Relaxed structures from a DFT study of a Ga dangling bond (backed by three N) near the interface of Si3N4 on the polar faces of GaN

They can include metastable forms and reference structures, such as a clean host or a free molecule. Learned potentials proposed many of the starting structures, and made any amorphous part.

A reaction's end (Ga75H21N146Si50), relaxed in r2SCAN:
292
Lattice="11.4786 0 0 -0.4415 11.4701 0 -0.2932 -0.2245 23.9293" pbc="T T T"
H 7.245 10.301 0.024
N 10.16 1.232 0.446
N 0.033 6.629 0.546
N 9.184 4.405 0.688
N 1.686 0.433 0.842
N 6.993 1.966 0.798
N 3.839 2.714 0.841
N 0.762 3.567 0.839
N 6.132 4.981 0.766
N 2.167 8.857 0.832
N 10.539 9.636 0.784
N 4.303 11.091 0.783
N 3.058 5.777 0.865
N 8.304 7.356 0.929
N 5.265 8.079 0.895
N 7.417 10.404 1.013
Ga 8.738 2.499 1.253
Ga 10.135 7.84 1.349
Ga 9.232 10.973 1.318
Ga 6.529 0.274 1.449
Ga 0.403 1.679 1.361
Ga 5.692 3.172 1.41
Ga 10.951 4.875 1.421
Ga 4.752 6.262 1.415
Ga 1.784 7.03 1.367
Ga 0.841 10.183 1.387
Ga 3.372 0.902 1.456
Ga 2.584 4.086 1.466
Ga 7.846 5.561 1.462
Ga 3.917 9.339 1.493
Ga 6.999 8.615 1.56
N 0.356 1.742 3.338
N 8.796 2.505 3.271
N 10.967 4.833 3.341
N 10.106 7.847 3.311
N 9.22 10.938 3.298
N 6.533 0.197 3.402
N 3.474 0.949 3.406
N 5.654 3.261 3.37
N 2.57 4.003 3.408
N 7.875 5.55 3.382
N 4.815 6.317 3.385
N 1.693 7.09 3.352
N 3.909 9.364 3.412
N 0.815 10.124 3.361
N 7.002 8.613 3.464
Ga 1.681 0.451 3.989
Ga 10.092 1.237 3.993
Ga 7.012 1.997 3.961
Ga 3.901 2.735 4.029
Ga 0.803 3.51 3.999
Ga 9.211 4.268 3.983
Ga 6.102 5.03 4.021
Ga 3.024 5.807 3.984
Ga -0.052 6.603 4.017
Ga 8.352 7.336 4.018
Ga 2.122 8.863 4.022
Ga 10.531 9.647 3.976
Ga 7.456 10.428 4.007
Ga 5.229 8.084 4.058
Ga 4.344 11.158 4.057
N 7.007 1.988 5.932
N 9.215 4.275 5.935
N 3.022 5.806 5.949
N 10.528 9.648 5.936
N 1.687 0.458 5.962
N 10.093 1.224 5.957
N 3.902 2.743 5.979
N 0.809 3.511 5.955
N 6.115 5.033 5.963
N -0.066 6.583 5.964
N 8.343 7.345 5.958
N 5.226 8.096 5.992
N 2.13 8.876 5.971
N 7.454 10.415 5.959
N 4.343 11.16 6
Ga 6.56 0.209 6.6
Ga 3.446 0.966 6.623
Ga 0.38 1.732 6.625
Ga 8.763 2.493 6.587
Ga 5.673 3.244 6.594
Ga 2.576 4.024 6.601
Ga 10.98 4.789 6.592
Ga 7.884 5.553 6.565
Ga 4.784 6.3 6.601
Ga 1.712 7.086 6.595
Ga 10.103 7.878 6.602
Ga 7.004 8.625 6.577
Ga 3.894 9.371 6.613
Ga 0.808 10.151 6.622
Ga 9.216 10.912 6.611
N 8.759 2.497 8.54
N 5.667 3.237 8.545
N 10.993 4.791 8.544
N 7.88 5.566 8.502
N 4.788 6.289 8.548
N 1.718 7.089 8.537
N 6.997 8.627 8.521
N 6.548 0.195 8.561
N 3.445 0.967 8.578
N 0.389 1.728 8.598
N 2.577 4.019 8.56
N 10.11 7.905 8.552
N 3.892 9.357 8.552
N 0.817 10.149 8.594
N 9.215 10.91 8.571
Ga 9.205 4.301 9.13
Ga -0.054 6.601 9.14
Ga 8.335 7.355 9.123
Ga 5.234 8.083 9.142
Ga 10.086 1.228 9.197
Ga 6.993 1.979 9.19
Ga 3.897 2.751 9.218
Ga 0.833 3.514 9.244
Ga 6.129 5.018 9.159
Ga 3.013 5.801 9.201
Ga 2.134 8.86 9.224
Ga 7.444 10.398 9.189
Ga 4.318 11.142 9.177
Ga 1.707 0.443 9.286
Ga 10.546 9.68 9.286
N 8.345 7.377 11.037
N 10.064 1.243 11.137
N 9.198 4.34 11.054
N 6.142 4.985 11.11
N 3.006 5.802 11.146
N -0.059 6.635 11.06
N 5.246 8.047 11.078
N 4.277 11.094 11.114
N 6.994 1.96 11.158
N 3.896 2.757 11.173
N 0.828 3.527 11.241
N 2.146 8.833 11.181
N 7.43 10.394 11.157
N 1.718 0.428 11.269
N 10.555 9.743 11.319
Ga 6.477 0.155 11.716
Ga 8.774 2.564 11.7
Ga 10.961 4.868 11.655
Ga 7.872 5.623 11.718
Ga 4.798 6.251 11.707
Ga 10.093 7.897 11.734
Ga 6.999 8.587 11.705
Ga 5.668 3.218 11.777
Ga 1.676 7.05 11.818
Ga 3.933 9.283 11.752
Ga 3.491 0.965 11.865
Ga 0.351 1.712 11.856
Ga 2.604 4.052 11.926
Ga 9.127 11 11.87
Ga 0.93 10.104 12.012
H 3.77 1.119 13.446
H 0.207 1.518 13.393
N 6.103 -0.012 13.548
N 8.946 2.948 13.552
N 10.794 5.198 13.588
N 8.082 5.774 13.634
N 5.013 6.099 13.603
N 9.998 7.818 13.632
N 6.984 8.279 13.594
N 1.403 7.123 13.742
N 4.06 8.678 13.745
N 2.952 4.271 13.8
N 9.027 -0.012 13.934
N 5.58 3.13 13.866
H -0.014 4.533 14.005
N 1.568 9.81 13.961
H 6.552 3.377 14.088
Si 9.151 4.57 14.083
H 4.265 9.615 14.126
Si 8.402 7.417 14.151
Si 5.497 7.606 14.196
Si -0.217 6.834 14.267
Si 4.558 4.644 14.357
H 0.447 2.654 14.453
Si 2.385 8.331 14.483
H 9.324 10.961 14.483
Si 5.596 1.32 14.574
Si 6.96 11.166 14.619
Si 8.834 1.709 14.711
N 0.551 3.394 15.153
N 7.255 1.366 15.278
Si 2.175 3.899 15.268
Si 0.894 10.591 15.255
N 1.519 0.799 15.506
N 10.669 10.637 15.681
N 3.367 2.73 15.849
N 9.204 4.323 15.75
N 4.654 0.449 15.904
N 10.095 1.83 15.911
N 5.694 7.641 15.908
N 8.47 7.853 15.858
N 6.59 10.166 15.929
N -0.386 6.784 16.017
N 4.71 4.824 16.088
Si 10.613 3.454 16.175
N 2.805 8.035 16.172
Si -0.104 0.798 16.283
Si 3.019 1.168 16.28
H 9.045 5.113 16.362
N 1.954 5.248 16.398
Si 7.039 8.58 16.444
Si 9.806 7.579 16.901
Si 4.376 7.919 16.903
N 1.29 10.022 16.898
Si 5.271 10.857 16.92
Si 4.538 3.332 16.982
H 6.423 2.052 17.065
Si 3.449 5.385 17.204
Si 0.502 5.745 17.155
Si -0.363 10.191 17.302
N 4.249 9.569 17.533
N 11.074 4.202 17.616
Si 2.512 9.16 17.605
N 5.696 2.351 17.72
H 6.812 6.037 17.841
N 2.592 1.344 17.929
N 10.304 8.909 17.944
N -0.144 0.309 18.006
N 9.398 6.428 18.091
N 4.066 6.689 18.103
N 6.856 0.112 18.174
N 3.497 3.993 18.199
N 7.088 8.759 18.157
H 2.046 0.604 18.343
N 0.607 6.74 18.591
H 8.745 2.13 18.653
Si 7.928 5.983 18.798
Si 2.671 2.723 18.938
Si 7.374 10.352 18.884
N 9.644 2.197 19.123
Si 10.063 3.878 19.054
Si 5.916 1.266 19.153
N 8.356 4.418 19.339
N 2.109 8.843 19.339
Si 10.364 0.677 19.422
Si 10.568 6.504 19.375
N 8.981 10.664 19.508
Si 10.112 9.288 19.648
Si 6.504 8.117 19.723
Si 4.279 6.269 19.828
Si 1.607 7.261 19.945
N 4.979 -0.072 19.954
N 1.297 3.02 19.967
N 3.812 2.294 20.125
N 10.929 4.969 20.079
N 5.429 4.894 20.17
N 2.567 5.852 20.275
N 7.5 6.853 20.251
N 9.901 7.763 20.322
N 4.896 7.916 20.276
N 6.641 9.747 20.321
N 6.401 2.466 20.371
Si 7.117 4.029 20.44
N 2.143 0.313 20.512
Si 1.125 4.646 20.616
N -0.026 9.882 20.602
Si 1.719 10.057 20.587
Si 3.777 0.734 20.799
Si 4.896 3.361 20.758
Si 4.782 9.73 20.807
N 10.989 0.93 21.139
Si 1.131 1.592 21.057
H -0.386 10.695 21.118
Si 8.696 7.366 21.474
H 0.167 8.227 21.526
N 0.707 7.362 21.566
N 3.139 9.871 21.68
Si 7.262 10.089 21.92
N 8.364 0.28 22.15
N 7.365 4.296 22.178
N 0.775 4.825 22.325
N 8.207 8.741 22.324
N 4.518 3.632 22.417
N 9.548 6.021 22.367
N 5.531 10.141 22.408
H 7.564 0.819 22.503
N 4.079 0.934 22.476
Si 9.804 1.255 22.502
N 1.676 2.296 22.541
N 10.122 3.03 22.523
H 5.496 6.117 22.566
Si -0.161 6.234 22.653
Si 8.97 4.392 22.841
Si 5.788 4.719 22.946
Si 3.429 2.401 23.049
Si 0.381 3.348 23.046
Si 4.052 10.823 22.962
H 1.932 8.631 23.739
H 10.174 9.395 23.692
H 7.957 7.285 23.847
H 5.01 7.91 23.804

A reaction's end (Ga75H21N146Si50), relaxed in r2SCAN:
292
Lattice="11.4786 0 0 -0.4415 11.4701 0 -0.2932 -0.2245 23.9293" pbc="T T T"
H 7.253 10.31 0.026
N 10.161 1.232 0.448
N 0.033 6.632 0.545
N 9.184 4.405 0.687
N 1.688 0.436 0.843
N 6.994 1.968 0.801
N 3.839 2.716 0.841
N 0.763 3.568 0.839
N 6.132 4.983 0.764
N 2.168 8.862 0.834
N 10.54 9.64 0.788
N 4.303 11.094 0.785
N 3.057 5.78 0.867
N 8.305 7.361 0.928
N 5.266 8.085 0.894
N 7.42 10.409 1.016
Ga 8.74 2.501 1.254
Ga 10.136 7.844 1.35
Ga 9.234 10.977 1.325
Ga 0.404 1.681 1.362
Ga 5.692 3.174 1.41
Ga 10.951 4.878 1.419
Ga 4.754 6.267 1.41
Ga 1.784 7.035 1.365
Ga 0.843 10.188 1.391
Ga 6.529 0.276 1.45
Ga 3.373 0.904 1.459
Ga 2.584 4.089 1.465
Ga 7.848 5.565 1.457
Ga 3.917 9.342 1.497
Ga 6.999 8.62 1.562
N 0.358 1.745 3.339
N 8.8 2.509 3.272
N 10.968 4.838 3.339
N 10.108 7.855 3.312
N 9.222 10.944 3.305
N 6.533 0.201 3.403
N 3.475 0.955 3.409
N 5.657 3.266 3.372
N 2.571 4.009 3.409
N 7.879 5.556 3.377
N 4.817 6.327 3.38
N 1.693 7.1 3.351
N 3.91 9.372 3.416
N 0.817 10.132 3.366
N 7.003 8.62 3.466
Ga 1.684 0.458 3.996
Ga 10.096 1.243 3.999
Ga 7.016 1.999 3.96
Ga 3.902 2.74 4.03
Ga 0.802 3.514 3.997
Ga 9.212 4.273 3.982
Ga 6.105 5.04 4.013
Ga 3.026 5.818 3.974
Ga -0.051 6.608 4.015
Ga 8.354 7.342 4.016
Ga 2.122 8.871 4.027
Ga 10.534 9.654 3.982
Ga 7.456 10.435 4.012
Ga 5.23 8.092 4.06
Ga 4.345 11.165 4.062
N 7.014 1.988 5.931
N 9.216 4.28 5.934
N 3.023 5.823 5.937
N 10.534 9.658 5.943
N 1.694 0.468 5.969
N 10.101 1.232 5.964
N 3.905 2.754 5.984
N 0.805 3.515 5.952
N 6.12 5.048 5.953
N -0.066 6.589 5.962
N 8.347 7.354 5.956
N 5.227 8.108 5.994
N 2.13 8.89 5.977
N 7.453 10.425 5.965
N 4.342 11.171 6.006
Ga 6.555 0.215 6.615
Ga 3.449 0.974 6.636
Ga 0.388 1.737 6.642
Ga 8.768 2.497 6.591
Ga 5.689 3.257 6.572
Ga 2.57 4.045 6.578
Ga 10.98 4.795 6.591
Ga 7.889 5.563 6.561
Ga 4.785 6.309 6.595
Ga 1.711 7.098 6.59
Ga 10.106 7.887 6.601
Ga 7.006 8.634 6.577
Ga 3.895 9.384 6.624
Ga 0.812 10.168 6.637
Ga 9.217 10.92 6.615
N 8.764 2.498 8.545
N 5.696 3.257 8.518
N 2.564 4.054 8.53
N 10.992 4.796 8.544
N 7.889 5.576 8.497
N 4.79 6.296 8.541
N 1.712 7.103 8.531
N 7 8.635 8.519
N 6.534 0.198 8.58
N 3.456 0.999 8.6
N 0.406 1.731 8.62
N 10.113 7.915 8.55
N 3.891 9.373 8.563
N 0.825 10.175 8.612
N 9.215 10.919 8.574
Ga 3.914 2.811 9.119
Ga 9.206 4.304 9.129
Ga -0.056 6.607 9.138
Ga 8.339 7.364 9.12
Ga 5.238 8.092 9.135
Ga 10.098 1.232 9.207
Ga 6.995 1.98 9.192
Ga 0.837 3.524 9.243
Ga 6.14 5.033 9.151
Ga 3.011 5.824 9.194
Ga 2.131 8.869 9.222
Ga 7.443 10.405 9.192
Ga 4.298 11.156 9.237
Ga 10.547 9.691 9.283
Ga 1.739 0.459 9.355
N 8.345 7.375 11.034
N 10.074 1.242 11.146
N 3.923 2.982 11.075
N 9.195 4.334 11.053
N 6.154 4.986 11.101
N 3 5.844 11.141
N -0.067 6.631 11.059
N 5.262 8.023 11.068
N 6.986 1.945 11.162
N 0.831 3.532 11.244
N 2.136 8.83 11.177
N 7.434 10.39 11.156
N 4.256 11.053 11.169
N 1.752 0.425 11.344
H 3.572 2.048 11.268
N 10.538 9.733 11.315
Ga 6.459 0.129 11.717
Ga 8.776 2.556 11.701
Ga 10.953 4.864 11.656
Ga 7.876 5.625 11.716
Ga 4.806 6.243 11.702
Ga 10.084 7.89 11.734
Ga 7.003 8.586 11.707
Ga 3.94 9.232 11.737
Ga 5.706 3.23 11.792
Ga 1.659 7.068 11.817
Ga 0.372 1.704 11.878
Ga 2.562 4.133 11.939
Ga 9.122 11.003 11.875
Ga 0.895 10.086 11.986
Ga 3.471 0.545 12.571
H 0.169 1.552 13.412
N 6.105 -0.091 13.547
N 8.936 2.946 13.552
N 10.792 5.193 13.59
N 8.083 5.771 13.632
N 5.015 6.086 13.598
N 9.997 7.815 13.633
N 6.983 8.27 13.595
N 1.395 7.132 13.743
N 4.062 8.651 13.742
N 5.57 3.136 13.841
N 2.942 4.27 13.802
N 9.025 -0.017 13.938
H -0.018 4.527 14.009
N 1.595 9.824 13.954
H 6.54 3.359 14.099
Si 9.145 4.565 14.085
H 4.282 9.592 14.108
Si 8.401 7.412 14.153
Si 5.5 7.59 14.197
Si -0.221 6.83 14.27
Si 4.557 4.633 14.351
Si 5.523 1.263 14.522
H 0.436 2.652 14.452
Si 2.394 8.325 14.485
H 9.327 10.961 14.483
Si 6.959 11.153 14.627
Si 8.809 1.704 14.708
N 7.218 1.355 15.242
N 0.544 3.386 15.159
Si 2.169 3.888 15.271
Si 0.895 10.585 15.256
N 1.509 0.793 15.505
N 10.669 10.622 15.677
N 3.364 2.717 15.843
N 9.197 4.319 15.752
N 4.636 0.414 15.907
N 10.078 1.821 15.909
N 5.695 7.63 15.909
N 8.47 7.845 15.861
N 6.593 10.157 15.941
N -0.388 6.776 16.019
N 4.708 4.811 16.083
Si 10.603 3.443 16.177
N 2.807 8.028 16.173
Si -0.118 0.789 16.277
Si 3.013 1.155 16.279
H 9.04 5.108 16.364
N 1.952 5.238 16.401
Si 7.039 8.57 16.449
Si 9.805 7.571 16.903
Si 4.377 7.908 16.906
N 1.29 10.014 16.897
Si 5.268 10.844 16.925
H 6.405 2.021 17.044
Si 4.537 3.317 16.975
Si 3.45 5.373 17.203
Si 0.499 5.735 17.157
Si -0.363 10.183 17.301
N 4.252 9.553 17.543
N 11.068 4.193 17.616
Si 2.513 9.152 17.607
N 5.691 2.331 17.71
H 6.81 6.031 17.843
N 2.586 1.336 17.928
N 10.305 8.901 17.945
N -0.152 0.301 18.001
N 9.396 6.421 18.093
N 4.066 6.677 18.103
N 6.857 0.102 18.177
N 3.499 3.98 18.195
N 7.088 8.747 18.162
H 2.039 0.596 18.341
N 0.605 6.731 18.592
H 8.743 2.123 18.65
Si 7.926 5.976 18.8
Si 2.669 2.714 18.936
Si 7.373 10.342 18.886
Si 5.916 1.258 19.149
N 9.64 2.189 19.125
Si 10.06 3.87 19.056
N 8.354 4.41 19.339
N 2.106 8.835 19.34
Si 10.361 0.669 19.422
Si 10.566 6.497 19.377
N 8.979 10.655 19.51
Si 10.111 9.281 19.649
Si 6.502 8.108 19.727
Si 4.277 6.261 19.828
Si 1.606 7.253 19.945
N 4.977 -0.079 19.955
N 1.295 3.013 19.965
N 3.808 2.288 20.125
N 10.927 4.962 20.08
N 5.428 4.887 20.169
N 2.565 5.844 20.274
N 7.499 6.844 20.255
N 9.9 7.756 20.323
N 4.893 7.907 20.278
N 6.639 9.739 20.324
N 6.398 2.46 20.366
Si 7.115 4.022 20.439
N 2.142 0.306 20.513
Si 1.124 4.639 20.615
N -0.028 9.876 20.602
Si 1.718 10.051 20.588
Si 3.775 0.728 20.799
Si 4.894 3.354 20.756
Si 4.781 9.724 20.808
N 10.988 0.924 21.139
Si 1.129 1.586 21.058
H -0.388 10.69 21.118
Si 8.695 7.359 21.476
H 0.167 8.222 21.524
N 0.707 7.357 21.565
N 3.138 9.865 21.682
Si 7.26 10.082 21.922
N 8.364 0.274 22.153
N 7.364 4.289 22.177
N 0.775 4.821 22.325
N 8.206 8.735 22.326
N 4.518 3.628 22.415
N 9.548 6.016 22.367
N 5.53 10.136 22.41
H 7.564 0.813 22.505
N 4.078 0.931 22.476
Si 9.804 1.25 22.503
N 1.675 2.292 22.54
N 10.121 3.025 22.523
H 5.497 6.113 22.561
Si -0.161 6.23 22.653
Si 8.97 4.387 22.839
Si 5.787 4.716 22.943
Si 3.429 2.398 23.049
Si 0.381 3.344 23.046
Si 4.051 10.82 22.964
H 1.934 8.639 23.741
H 10.177 9.403 23.696
H 7.958 7.296 23.847
H 5.012 7.921 23.804

A reaction's end (Ga75H21N146Si50), relaxed in HSE06:
292
Lattice="11.4786 0 0 -0.4415 11.4701 0 -0.2932 -0.2245 23.9293" pbc="T T T"
H 7.247 10.299 0.024
N 10.162 1.232 0.446
N 0.031 6.63 0.54
N 9.185 4.406 0.685
N 6.995 1.965 0.818
N 3.84 2.714 0.838
N 0.764 3.567 0.834
N 6.133 4.981 0.763
N 2.167 8.858 0.839
N 10.539 9.636 0.792
N 4.305 11.088 0.777
N 1.687 0.433 0.861
N 3.057 5.777 0.885
N 8.307 7.358 0.93
N 5.267 8.079 0.902
N 7.419 10.402 1.012
Ga 8.741 2.5 1.254
Ga 9.232 10.973 1.322
Ga 0.405 1.682 1.362
Ga 5.692 3.174 1.41
Ga 10.953 4.875 1.415
Ga 4.755 6.261 1.419
Ga 1.781 7.03 1.368
Ga 10.136 7.84 1.353
Ga 0.842 10.183 1.397
Ga 6.531 0.27 1.451
Ga 3.377 0.902 1.455
Ga 2.584 4.083 1.467
Ga 7.847 5.562 1.458
Ga 3.918 9.338 1.496
Ga 7.001 8.615 1.565
N 0.355 1.743 3.34
N 8.799 2.506 3.273
N 10.968 4.833 3.337
N 10.107 7.846 3.315
N 9.22 10.938 3.302
N 6.534 0.195 3.404
N 3.477 0.948 3.406
N 5.654 3.261 3.371
N 2.57 4 3.41
N 7.876 5.55 3.379
N 4.817 6.317 3.389
N 1.691 7.09 3.355
N 3.91 9.364 3.415
N 0.815 10.123 3.369
N 7.004 8.612 3.468
Ga 1.683 0.452 3.987
Ga 10.092 1.237 3.994
Ga 7.013 1.996 3.958
Ga 3.902 2.734 4.03
Ga 0.803 3.51 3.999
Ga 9.212 4.268 3.983
Ga 6.104 5.03 4.022
Ga 3.025 5.806 3.981
Ga -0.052 6.601 4.019
Ga 8.352 7.334 4.02
Ga 2.123 8.861 4.025
Ga 10.53 9.647 3.98
Ga 7.457 10.427 4.011
Ga 5.23 8.083 4.061
Ga 4.345 11.157 4.059
N 7.008 1.986 5.931
N 9.215 4.274 5.934
N 3.022 5.804 5.948
N 10.528 9.646 5.939
N 1.688 0.457 5.961
N 10.093 1.223 5.958
N 3.903 2.742 5.98
N 0.809 3.51 5.955
N 6.116 5.032 5.964
N -0.066 6.582 5.965
N 8.343 7.343 5.961
N 5.227 8.095 5.995
N 2.131 8.874 5.973
N 7.455 10.413 5.962
N 4.343 11.158 6.002
Ga 6.56 0.208 6.601
Ga 3.446 0.964 6.623
Ga 0.38 1.731 6.623
Ga 8.763 2.492 6.586
Ga 5.674 3.243 6.593
Ga 2.577 4.023 6.6
Ga 10.979 4.788 6.593
Ga 7.885 5.552 6.566
Ga 4.784 6.298 6.601
Ga 1.713 7.084 6.595
Ga 10.103 7.877 6.604
Ga 7.004 8.624 6.58
Ga 3.895 9.37 6.615
Ga 0.809 10.151 6.621
Ga 9.216 10.911 6.613
N 8.759 2.496 8.539
N 5.668 3.236 8.545
N 10.992 4.79 8.545
N 7.88 5.564 8.504
N 4.788 6.287 8.548
N 1.717 7.086 8.537
N 6.997 8.626 8.524
N 6.548 0.193 8.563
N 3.447 0.965 8.578
N 0.389 1.727 8.597
N 2.578 4.018 8.559
N 10.109 7.903 8.553
N 3.893 9.355 8.554
N 0.816 10.147 8.592
N 9.214 10.908 8.574
Ga 9.205 4.299 9.13
Ga -0.054 6.599 9.141
Ga 8.334 7.353 9.124
Ga 5.234 8.08 9.143
Ga 10.086 1.227 9.195
Ga 6.993 1.978 9.189
Ga 3.898 2.749 9.216
Ga 0.834 3.514 9.241
Ga 6.128 5.016 9.159
Ga 3.014 5.799 9.201
Ga 2.134 8.858 9.222
Ga 7.443 10.396 9.191
Ga 4.32 11.139 9.178
Ga 1.707 0.441 9.281
Ga 10.546 9.678 9.285
N 8.344 7.374 11.039
N 10.063 1.241 11.135
N 9.2 4.338 11.055
N 6.142 4.981 11.11
N 3.006 5.801 11.147
N -0.06 6.633 11.061
N 5.247 8.043 11.08
N 4.281 11.088 11.115
N 6.993 1.96 11.157
N 3.896 2.755 11.172
N 0.83 3.527 11.237
N 2.145 8.831 11.18
N 7.429 10.392 11.162
N 1.717 0.424 11.261
N 10.553 9.739 11.319
Ga 6.477 0.155 11.719
Ga 8.774 2.562 11.699
Ga 10.961 4.865 11.654
Ga 7.873 5.619 11.718
Ga 4.799 6.247 11.709
Ga 10.091 7.894 11.735
Ga 6.998 8.583 11.707
Ga 3.931 9.277 11.749
Ga 0.354 1.711 11.845
Ga 5.667 3.214 11.776
Ga 1.674 7.05 11.819
Ga 3.49 0.96 11.86
Ga 2.606 4.051 11.924
Ga 9.128 10.999 11.864
Ga 0.929 10.102 12.008
H 3.742 1.11 13.445
H 0.213 1.519 13.389
N 6.109 0.008 13.554
N 8.948 2.946 13.551
N 10.798 5.193 13.588
N 8.086 5.767 13.633
N 5.017 6.088 13.605
N 9.993 7.809 13.632
N 6.981 8.269 13.597
N 1.396 7.127 13.742
N 4.056 8.669 13.744
N 2.949 4.272 13.802
N 9.027 -0.004 13.941
N 5.577 3.124 13.874
H -0.014 4.531 14.01
N 1.566 9.81 13.962
H 6.546 3.378 14.092
Si 9.157 4.567 14.08
H 4.264 9.602 14.127
Si 8.399 7.407 14.152
Si 5.494 7.597 14.196
Si -0.222 6.83 14.266
Si 4.552 4.637 14.362
H 0.456 2.652 14.466
Si 2.381 8.333 14.483
H 9.324 10.972 14.489
Si 5.609 1.333 14.586
Si 6.962 11.178 14.625
Si 8.842 1.713 14.716
N 0.557 3.395 15.16
N 7.263 1.372 15.289
Si 2.178 3.907 15.274
Si 0.9 10.593 15.257
N 1.526 0.799 15.512
N 9.209 4.319 15.745
N 10.677 10.644 15.68
N 3.369 2.738 15.849
N 4.662 0.463 15.905
N 10.107 1.833 15.909
N 5.693 7.642 15.906
N 8.467 7.85 15.859
N 6.59 10.17 15.928
N -0.392 6.78 16.015
N 4.701 4.826 16.093
Si 10.618 3.456 16.173
N 2.805 8.037 16.172
Si -0.094 0.801 16.284
Si 3.026 1.175 16.282
H 9.048 5.106 16.359
N 1.949 5.25 16.406
Si 7.036 8.583 16.439
Si 9.805 7.577 16.899
Si 4.377 7.924 16.901
N 1.29 10.022 16.896
Si 5.274 10.862 16.919
Si 4.533 3.336 16.986
H 6.412 2.044 17.067
Si 3.443 5.39 17.207
Si 0.492 5.746 17.156
Si -0.362 10.194 17.3
N 4.246 9.574 17.523
N 11.069 4.21 17.615
Si 2.513 9.159 17.599
N 5.686 2.348 17.72
H 6.812 6.047 17.846
N 2.592 1.353 17.927
N 10.303 8.909 17.937
N -0.141 0.31 18.005
N 9.402 6.427 18.092
N 4.063 6.695 18.102
N 6.845 0.116 18.175
N 3.499 3.999 18.206
N 7.084 8.765 18.153
H 2.045 0.612 18.338
N 0.604 6.744 18.588
H 8.741 2.14 18.685
Si 7.931 5.988 18.8
Si 2.678 2.724 18.942
Si 7.369 10.357 18.878
N 9.654 2.205 19.121
Si 10.065 3.887 19.052
Si 5.902 1.274 19.153
N 8.359 4.424 19.342
N 2.112 8.842 19.333
Si 10.368 0.681 19.421
Si 10.569 6.51 19.377
N 8.979 10.67 19.497
Si 10.109 9.294 19.637
Si 6.504 8.121 19.717
Si 4.278 6.274 19.823
Si 1.605 7.262 19.936
N 4.981 -0.073 19.955
N 1.307 3.027 19.97
N 3.823 2.285 20.12
N 10.934 4.975 20.077
N 5.429 4.9 20.179
N 7.5 6.856 20.249
N 2.566 5.858 20.271
N 9.897 7.771 20.318
N 4.897 7.922 20.269
N 6.643 9.749 20.316
N 6.401 2.476 20.364
Si 7.113 4.043 20.439
N 2.142 0.316 20.505
Si 1.129 4.655 20.613
N -0.023 9.887 20.584
Si 1.722 10.06 20.574
Si 3.776 0.725 20.801
Si 4.899 3.359 20.758
Si 4.786 9.736 20.8
N 10.994 0.932 21.139
Si 1.135 1.598 21.054
H -0.381 10.698 21.101
N 0.696 7.358 21.548
Si 8.693 7.369 21.469
H 0.151 8.218 21.497
N 3.143 9.884 21.667
Si 7.265 10.088 21.915
N 8.374 0.274 22.154
N 7.365 4.299 22.176
N 0.775 4.826 22.322
N 8.201 8.737 22.323
N 4.52 3.627 22.415
N 9.546 6.022 22.361
N 5.533 10.143 22.4
H 7.571 0.817 22.487
N 4.076 0.933 22.476
Si 9.81 1.253 22.506
N 1.678 2.299 22.539
N 10.123 3.028 22.526
H 5.489 6.113 22.564
Si -0.167 6.231 22.643
Si 8.971 4.392 22.839
Si 5.788 4.716 22.941
Si 3.429 2.401 23.046
Si 0.381 3.349 23.042
Si 4.056 10.824 22.956
H 1.929 8.636 23.748
H 10.177 9.396 23.703
H 5.014 7.908 23.814
H 7.963 7.293 23.85
